Relaxed structures: I4/mmm TiGa3(001) on P63/mmc TiSe(10-10)

8 cells of TiGa3(001) on 5 of TiSe(10-10), with [100] along [1-21-3]; the film is strained by +1.8% and +0.7% in the plane and −0.7% along its normal. The learned potential PET-MAD placed the film on the substrate, for up to three pairs of terminations. DFT then relaxed up to 6 Å on each side of the interface, with the rest of the substrate held and the rest of the film rigid, and the same atoms of each slab alone.

The interface (72 Ga, 40 Se and 64 Ti atoms), relaxed in r2SCAN+rVV10:
176
Lattice="3.4147 6.7532 0 -13.6588 6.7532 0 0 0 38.4" pbc="T T F"
Se -0.001 1.687 7.463
Se -10.245 8.441 7.463
Se -6.831 8.441 7.463
Se -3.416 8.441 7.463
Se -0.001 8.441 7.463
Ti -5.123 3.178 8.743
Ti -1.709 3.178 8.743
Ti -11.954 6.948 8.745
Ti -8.539 6.948 8.745
Ti -5.125 6.948 8.745
Ti -1.71 6.948 8.745
Ti 1.705 6.948 8.745
Ti -11.953 9.931 8.743
Ti -8.538 9.931 8.743
Ti -5.123 9.931 8.743
Se -10.245 5.065 9.328
Se -6.83 5.065 9.328
Se -3.416 5.065 9.328
Se -0.001 5.065 9.328
Se -10.245 11.819 9.328
Se -1.712 1.69 10.654
Se -11.956 8.443 10.654
Se -8.541 8.443 10.654
Se -5.126 8.443 10.654
Se -1.712 8.443 10.654
Ti -6.833 3.418 11.45
Ti -3.418 3.418 11.45
Ti -0.003 3.418 11.45
Ti -10.247 6.711 11.447
Ti -6.833 6.711 11.447
Ti -3.418 6.711 11.447
Ti -0.003 6.711 11.447
Ti -10.247 10.171 11.45
Ti -6.833 10.171 11.45
Ti -10.247 13.464 11.447
Se -8.539 5.067 12.457
Se -5.124 5.067 12.457
Se -1.709 5.067 12.457
Se 1.705 5.067 12.457
Se -8.539 11.82 12.457
Se 0.013 1.675 13.468
Se -10.234 8.41 13.457
Se -6.84 8.414 13.463
Se -3.427 8.397 13.472
Se 0.003 8.414 13.477
Ti -5.155 3.357 14.372
Ti -1.667 3.371 14.421
Ti -11.914 10.144 14.403
Ti -8.529 10.11 14.439
Ti -5.149 10.096 14.447
Ti -5.153 6.733 14.538
Ti -1.732 6.729 14.526
Ti -11.961 6.759 14.533
Ti 1.747 6.782 14.476
Ti -8.517 6.775 14.571
Se -6.863 5 15.409
Se -3.442 4.993 15.439
Se 0.054 5.012 15.432
Se -10.227 11.806 15.424
Se -6.822 11.77 15.447
Se -5.125 8.412 16.433
Se -11.904 8.514 16.362
Se -1.708 8.522 16.45
Se -8.609 8.538 16.479
Se -1.656 1.745 16.581
Ti -6.958 6.784 17.202
Ti -3.367 6.731 17.337
Ti -13.327 6.778 17.368
Ti -10.313 6.771 17.415
Ti -6.716 10.068 17.471
Ti -3.495 10.07 17.516
Ti -10.461 10.206 17.479
Ti 0.235 3.322 17.674
Ti -3.424 3.449 17.82
Se -1.552 5.188 18.107
Ti -0.185 7.342 18.091
Se -8.559 5.105 18.33
Se -5.286 5.256 18.306
Se -8.508 11.606 18.298
Se 1.794 5.495 18.372
Ga -11.568 8.3 19.378
Ga -2.693 8.318 19.584
Ti -8.946 9.232 20.002
Ga -1.136 3.182 20.135
Ti -5.23 7.329 20.082
Ti -0.409 0.66 20.213
Ti -7.009 4.144 20.245
Ti -10.438 5.709 20.205
Ga -7.859 6.831 20.234
Ti 1.468 3.98 20.347
Ga -6.214 9.792 20.272
Ti -3.625 2.288 20.377
Ti -1.984 5.804 20.422
Ga 0.511 6.568 20.647
Ga -4.385 4.79 20.689
Ga -9.684 11.703 20.722
Ga -8.764 4.904 22.345
Ga -9.625 7.436 22.308
Ga -4.475 9.122 22.315
Ga 0.584 2.338 22.364
Ga -5.4 3.14 22.443
Ga -6.229 5.779 22.416
Ga -12.141 6.704 22.379
Ga -3.666 6.676 22.441
Ga -7.049 8.296 22.41
Ga -10.545 9.835 22.392
Ga -7.888 10.797 22.397
Ga -1.936 1.537 22.498
Ga -0.287 4.815 22.477
Ga 2.271 5.734 22.546
Ga -1.152 7.453 22.509
Ga -2.762 4.013 22.556
Ti -7.929 6.601 24.52
Ti -6.226 9.967 24.53
Ti -9.614 11.648 24.548
Ga -0.228 0.68 24.603
Ga -3.67 2.358 24.643
Ti -1.096 3.204 24.618
Ga 1.474 4.021 24.613
Ga -7.095 4.064 24.584
Ti -4.532 4.909 24.587
Ga -10.473 5.745 24.576
Ga -1.963 5.75 24.636
Ti 0.611 6.566 24.624
Ga -5.37 7.448 24.6
Ti -11.33 8.256 24.555
Ti -2.826 8.288 24.585
Ga -8.792 9.117 24.57
Ga -1.95 1.522 26.763
Ga 0.611 2.366 26.766
Ga -5.364 3.21 26.763
Ga -2.804 4.054 26.766
Ga -8.779 4.898 26.763
Ga -0.242 4.898 26.763
Ga -6.219 5.743 26.766
Ga 2.318 5.743 26.766
Ga -12.194 6.587 26.763
Ga -3.657 6.587 26.763
Ga -9.633 7.431 26.766
Ga -1.097 7.431 26.766
Ga -7.072 8.275 26.763
Ga -4.511 9.119 26.766
Ga -10.486 9.963 26.763
Ga -7.926 10.807 26.766
Ti -0.248 0.671 28.852
Ti -3.663 2.36 28.852
Ga -1.099 3.205 28.943
Ti -7.077 4.048 28.852
Ti 1.46 4.048 28.852
Ga -4.514 4.894 28.943
Ti -10.492 5.736 28.852
Ti -1.955 5.736 28.852
Ga -7.928 6.582 28.943
Ga 0.608 6.582 28.943
Ti -5.37 7.425 28.852
Ga -11.343 8.27 28.943
Ga -2.806 8.27 28.943
Ti -8.785 9.113 28.852
Ga -6.221 9.959 28.943
Ga -9.636 11.647 28.943
Ga -1.956 1.525 31.063
Ga 0.608 2.367 31.061
Ga -5.37 3.213 31.063
Ga -2.806 4.055 31.061
Ga -8.785 4.902 31.063
Ga -0.248 4.902 31.063
Ga -6.221 5.743 31.061
Ga 2.316 5.743 31.061
Ga -12.2 6.59 31.063
Ga -3.663 6.59 31.063
Ga -9.636 7.431 31.061
Ga -1.099 7.431 31.061
Ga -7.078 8.278 31.063
Ga -4.513 9.12 31.061
Ga -10.492 9.966 31.063
Ga -7.928 10.808 31.061

The strained slab of I4/mmm TiGa3(001) alone (72 Ga and 24 Ti atoms), relaxed in r2SCAN+rVV10:
96
Lattice="3.4147 6.7532 0 -13.6588 6.7532 0 0 0 25.6" pbc="T T F"
Ga -1.054 3.263 7.324
Ga -4.471 4.954 7.265
Ga 0.651 6.643 7.255
Ga -7.912 6.65 7.338
Ga -11.32 8.338 7.255
Ga -2.759 8.328 7.332
Ga -6.199 10.026 7.263
Ga -9.618 11.715 7.329
Ti -0.212 0.737 7.638
Ti -3.613 2.419 7.638
Ti -7.042 4.113 7.638
Ti 1.493 4.114 7.638
Ti -10.475 5.809 7.638
Ti -1.904 5.795 7.637
Ti -5.335 7.491 7.638
Ti -8.765 9.185 7.638
Ga -1.923 1.582 9.673
Ga 0.648 2.424 9.69
Ga -5.334 3.277 9.666
Ga -2.783 4.12 9.686
Ga -8.75 4.953 9.667
Ga -0.213 4.963 9.673
Ga -6.183 5.802 9.678
Ga 2.341 5.807 9.69
Ga -12.161 6.649 9.674
Ga -3.631 6.645 9.666
Ga -9.603 7.492 9.682
Ga -1.065 7.492 9.681
Ga -7.037 8.34 9.666
Ga -4.484 9.182 9.678
Ga -10.456 10.021 9.674
Ga -7.884 10.864 9.687
Ga -0.213 0.739 11.82
Ga -3.629 2.427 11.82
Ga -7.043 4.115 11.821
Ga 1.494 4.115 11.82
Ga -10.457 5.804 11.821
Ga -1.921 5.804 11.82
Ga -5.336 7.492 11.822
Ga -8.749 9.179 11.821
Ti -1.067 3.271 11.909
Ti -4.482 4.959 11.909
Ti -7.897 6.647 11.905
Ti 0.64 6.647 11.911
Ti -11.312 8.336 11.911
Ti -2.775 8.336 11.905
Ti -6.19 10.024 11.91
Ti -9.604 11.712 11.909
Ga -1.919 1.585 14.062
Ga 0.642 2.429 14.065
Ga -5.333 3.273 14.062
Ga -2.773 4.118 14.065
Ga -8.748 4.962 14.062
Ga -0.211 4.962 14.062
Ga -6.188 5.806 14.065
Ga 2.349 5.806 14.065
Ga -12.163 6.65 14.062
Ga -3.626 6.65 14.062
Ga -9.602 7.494 14.065
Ga -1.065 7.494 14.065
Ga -7.041 8.338 14.062
Ga -4.48 9.182 14.065
Ga -10.455 10.026 14.062
Ga -7.895 10.871 14.065
Ti -0.217 0.735 16.151
Ti -3.631 2.423 16.151
Ga -1.068 3.269 16.241
Ti -7.046 4.111 16.151
Ti 1.491 4.111 16.151
Ga -4.482 4.957 16.241
Ti -10.461 5.8 16.151
Ti -1.924 5.8 16.151
Ga -7.897 6.645 16.241
Ga 0.64 6.645 16.241
Ti -5.339 7.488 16.151
Ga -11.312 8.334 16.241
Ga -2.775 8.334 16.241
Ti -8.753 9.176 16.151
Ga -6.19 10.022 16.241
Ga -9.604 11.71 16.241
Ga -1.925 1.588 18.362
Ga 0.64 2.43 18.359
Ga -5.339 3.277 18.362
Ga -2.775 4.118 18.359
Ga -8.754 4.965 18.362
Ga -0.217 4.965 18.362
Ga -6.19 5.806 18.359
Ga 2.347 5.806 18.359
Ga -12.169 6.653 18.362
Ga -3.632 6.653 18.362
Ga -9.604 7.495 18.359
Ga -1.068 7.495 18.359
Ga -7.046 8.341 18.362
Ga -4.482 9.183 18.359
Ga -10.461 10.03 18.362
Ga -7.897 10.871 18.359

The interface (72 Ga, 40 Se and 64 Ti atoms), relaxed in r2SCAN+rVV10:
176
Lattice="3.4147 6.7532 0 -13.6588 6.7532 0 0 0 38.4" pbc="T T F"
Se -0.001 1.687 7.409
Se -10.245 8.441 7.409
Se -6.831 8.441 7.409
Se -3.416 8.441 7.409
Se -0.001 8.441 7.409
Ti -5.123 3.178 8.688
Ti -1.709 3.178 8.688
Ti -11.954 6.948 8.69
Ti -8.539 6.948 8.69
Ti -5.125 6.948 8.69
Ti -1.71 6.948 8.69
Ti 1.705 6.948 8.69
Ti -11.953 9.931 8.688
Ti -8.538 9.931 8.688
Ti -5.123 9.931 8.688
Se -10.245 5.065 9.274
Se -6.83 5.065 9.274
Se -3.416 5.065 9.274
Se -0.001 5.065 9.274
Se -10.245 11.819 9.274
Se -1.712 1.69 10.6
Se -11.956 8.443 10.6
Se -8.541 8.443 10.6
Se -5.126 8.443 10.6
Se -1.712 8.443 10.6
Ti -6.833 3.418 11.395
Ti -3.418 3.418 11.395
Ti -0.003 3.418 11.395
Ti -10.247 6.711 11.392
Ti -6.833 6.711 11.392
Ti -3.418 6.711 11.392
Ti -0.003 6.711 11.392
Ti -10.247 10.171 11.395
Ti -6.833 10.171 11.395
Ti -10.247 13.464 11.392
Se -8.539 5.067 12.402
Se -5.124 5.067 12.402
Se -1.709 5.067 12.402
Se 1.705 5.067 12.402
Se -8.539 11.82 12.402
Se -3.416 1.728 13.413
Se -0.001 1.686 13.413
Se -10.247 8.398 13.412
Se -3.401 8.403 13.424
Se -6.846 8.474 13.424
Ti -1.695 3.384 14.436
Ti -11.966 6.746 14.449
Ti -5.2 6.77 14.373
Ti -1.602 6.757 14.37
Ti 1.669 6.798 14.437
Ti -11.915 10.087 14.425
Ti -8.646 10.124 14.361
Ti -5.042 10.113 14.366
Ti -5.149 3.364 14.525
Ti -8.52 6.766 14.535
Se 0.035 5.043 15.329
Se -6.831 5.066 15.334
Se -10.28 11.834 15.329
Se -3.412 5.068 15.362
Se -6.836 11.805 15.359
Se -1.725 1.73 16.407
Se -11.932 8.412 16.406
Se -5.121 8.444 16.428
Se -1.684 8.361 16.427
Se -8.561 8.531 16.43
Ti -6.641 3.413 17.272
Ti -0.013 3.386 17.285
Ti -13.643 6.75 17.265
Ti -10.136 6.699 17.342
Ti -7.018 6.723 17.271
Ti 0.042 6.733 17.276
Ti -10.287 10.154 17.291
Ti -3.525 3.429 17.362
Se -1.743 5.113 18.126
Ti -3.409 7.327 18.073
Ti -6.828 9.569 18.071
Se -8.504 11.782 18.13
Se -8.574 4.805 18.182
Se 1.708 5.073 18.175
Se -5.084 5.337 18.185
Ga 0.003 1.694 19.739
Ga 0.788 7.677 19.949
Ga -7.63 7.627 19.953
Ga -11.028 9.23 19.958
Ga -2.596 9.269 19.951
Ga -5.116 8.452 20.134
Ga -3.489 3.323 20.248
Ga -10.155 6.829 20.242
Ga -0.903 4.084 20.336
Ga -1.692 6.867 20.282
Ga -8.537 10.028 20.281
Ga -9.322 12.818 20.338
Ga -6.822 5.076 20.389
Ga -4.184 6.055 20.473
Ga -6.046 10.85 20.472
Ga 1.716 5.076 20.567
Ga -1.752 2.478 22.273
Ti 0.84 3.348 22.305
Ti -2.551 5.045 22.325
Ti 2.592 6.801 22.303
Ga -11.889 7.672 22.273
Ti -4.227 10.144 22.348
Ti -7.676 11.856 22.326
Ga -5.097 4.214 22.383
Ga -8.546 5.935 22.383
Ga -0.009 5.961 22.37
Ti -6 6.758 22.352
Ti -9.332 8.438 22.374
Ti -0.895 8.464 22.375
Ga -10.218 10.941 22.371
Ga -3.423 7.641 22.488
Ga -6.804 9.261 22.488
Ga 0.009 1.698 24.49
Ga -3.387 3.37 24.513
Ga -0.844 4.222 24.497
Ga -6.821 5.075 24.534
Ga 1.716 5.075 24.512
Ga -4.268 5.894 24.524
Ga -10.253 6.779 24.514
Ga -1.7 6.764 24.526
Ga -7.681 7.593 24.541
Ga 0.866 7.609 24.512
Ga -5.113 8.451 24.543
Ga -11.093 9.293 24.512
Ga -2.546 9.31 24.541
Ga -8.526 10.139 24.527
Ga -5.959 11.008 24.524
Ga -9.383 12.681 24.497
Ti -1.7 2.542 26.661
Ga 0.862 3.387 26.741
Ti -5.114 4.231 26.661
Ga -2.553 5.075 26.741
Ti -8.529 5.919 26.661
Ti 0.008 5.919 26.661
Ga -5.967 6.763 26.741
Ga 2.569 6.763 26.741
Ti -11.944 7.607 26.661
Ti -3.407 7.607 26.661
Ga -9.382 8.452 26.741
Ga -0.845 8.452 26.741
Ti -6.822 9.296 26.661
Ga -4.26 10.14 26.741
Ti -10.236 10.984 26.661
Ga -7.675 11.828 26.741
Ga 0.014 1.697 28.884
Ga -3.4 3.385 28.884
Ga -0.841 4.233 28.883
Ga -6.815 5.073 28.884
Ga 1.722 5.074 28.884
Ga -4.256 5.921 28.883
Ga -10.23 6.762 28.884
Ga -1.693 6.762 28.884
Ga -7.67 7.609 28.883
Ga 0.866 7.609 28.883
Ga -5.108 8.45 28.884
Ga -11.085 9.297 28.883
Ga -2.548 9.297 28.883
Ga -8.522 10.138 28.884
Ga -5.963 10.986 28.883
Ga -9.378 12.674 28.883
Ti 0.867 3.38 30.927
Ti -2.548 5.068 30.927
Ti -5.963 6.756 30.927
Ti 2.574 6.756 30.927
Ti -9.377 8.444 30.927
Ti -0.84 8.444 30.927
Ti -4.255 10.133 30.927
Ti -7.67 11.821 30.927
Ga -1.697 2.533 31.107
Ga -5.112 4.221 31.107
Ga -8.527 5.91 31.107
Ga 0.01 5.91 31.107
Ga -11.941 7.598 31.107
Ga -3.405 7.598 31.107
Ga -6.819 9.286 31.107
Ga -10.234 10.975 31.107

The strained slab of I4/mmm TiGa3(001) alone (72 Ga and 24 Ti atoms), relaxed in r2SCAN+rVV10:
96
Lattice="3.4147 6.7532 0 -13.6588 6.7532 0 0 0 24" pbc="T T F"
Ga 0.01 1.703 6.574
Ga -3.404 3.391 6.575
Ga -0.843 4.236 6.566
Ga -6.819 5.079 6.575
Ga 1.718 5.08 6.574
Ga -4.258 5.924 6.566
Ga -10.233 6.768 6.574
Ga -1.697 6.768 6.574
Ga -7.672 7.612 6.566
Ga 0.864 7.612 6.566
Ga -5.111 8.456 6.575
Ga -11.087 9.301 6.565
Ga -2.55 9.3 6.566
Ga -8.526 10.144 6.574
Ga -5.965 10.989 6.566
Ga -9.379 12.677 6.565
Ga -1.697 2.547 8.697
Ti 0.864 3.391 8.699
Ga -5.112 4.235 8.697
Ti -2.551 5.079 8.699
Ga -8.526 5.923 8.696
Ga 0.011 5.923 8.696
Ti -5.965 6.767 8.699
Ti 2.572 6.767 8.699
Ga -11.941 7.612 8.695
Ga -3.404 7.612 8.696
Ti -9.38 8.456 8.699
Ti -0.843 8.456 8.699
Ga -6.819 9.3 8.696
Ti -4.258 10.144 8.699
Ga -10.233 10.988 8.695
Ti -7.673 11.832 8.699
Ga 0.011 1.702 10.842
Ga -3.404 3.391 10.842
Ga -0.843 4.235 10.836
Ga -6.819 5.079 10.842
Ga 1.718 5.079 10.842
Ga -4.258 5.923 10.836
Ga -10.234 6.767 10.842
Ga -1.697 6.767 10.842
Ga -7.673 7.612 10.836
Ga 0.864 7.612 10.836
Ga -5.112 8.456 10.842
Ga -11.087 9.3 10.836
Ga -2.55 9.3 10.836
Ga -8.526 10.144 10.842
Ga -5.965 10.988 10.836
Ga -9.38 12.676 10.836
Ti -1.698 2.547 12.992
Ti -5.113 4.235 12.992
Ti -8.527 5.923 12.992
Ti 0.01 5.923 12.992
Ti -11.942 7.612 12.992
Ti -3.405 7.612 12.992
Ti -6.82 9.3 12.992
Ti -10.235 10.988 12.992
Ga 0.864 3.391 13.071
Ga -2.551 5.079 13.071
Ga -5.966 6.768 13.071
Ga 2.571 6.768 13.071
Ga -9.38 8.456 13.071
Ga -0.844 8.456 13.071
Ga -4.258 10.144 13.071
Ga -7.673 11.832 13.071
Ga 0.016 1.701 15.215
Ga -3.399 3.389 15.215
Ga -0.839 4.237 15.214
Ga -6.813 5.078 15.215
Ga 1.723 5.078 15.215
Ga -4.254 5.925 15.214
Ga -10.228 6.766 15.215
Ga -1.691 6.766 15.215
Ga -7.669 7.613 15.214
Ga 0.868 7.613 15.214
Ga -5.106 8.454 15.215
Ga -11.084 9.302 15.214
Ga -2.547 9.302 15.214
Ga -8.521 10.143 15.215
Ga -5.961 10.99 15.214
Ga -9.376 12.678 15.214
Ti 0.869 3.384 17.257
Ti -2.546 5.072 17.257
Ti -5.961 6.76 17.257
Ti 2.576 6.76 17.257
Ti -9.375 8.449 17.257
Ti -0.839 8.449 17.257
Ti -4.253 10.137 17.257
Ti -7.668 11.825 17.257
Ga -1.695 2.537 17.438
Ga -5.11 4.226 17.438
Ga -8.525 5.914 17.438
Ga 0.012 5.914 17.438
Ga -11.94 7.602 17.438
Ga -3.403 7.602 17.438
Ga -6.817 9.29 17.438
Ga -10.232 10.979 17.438
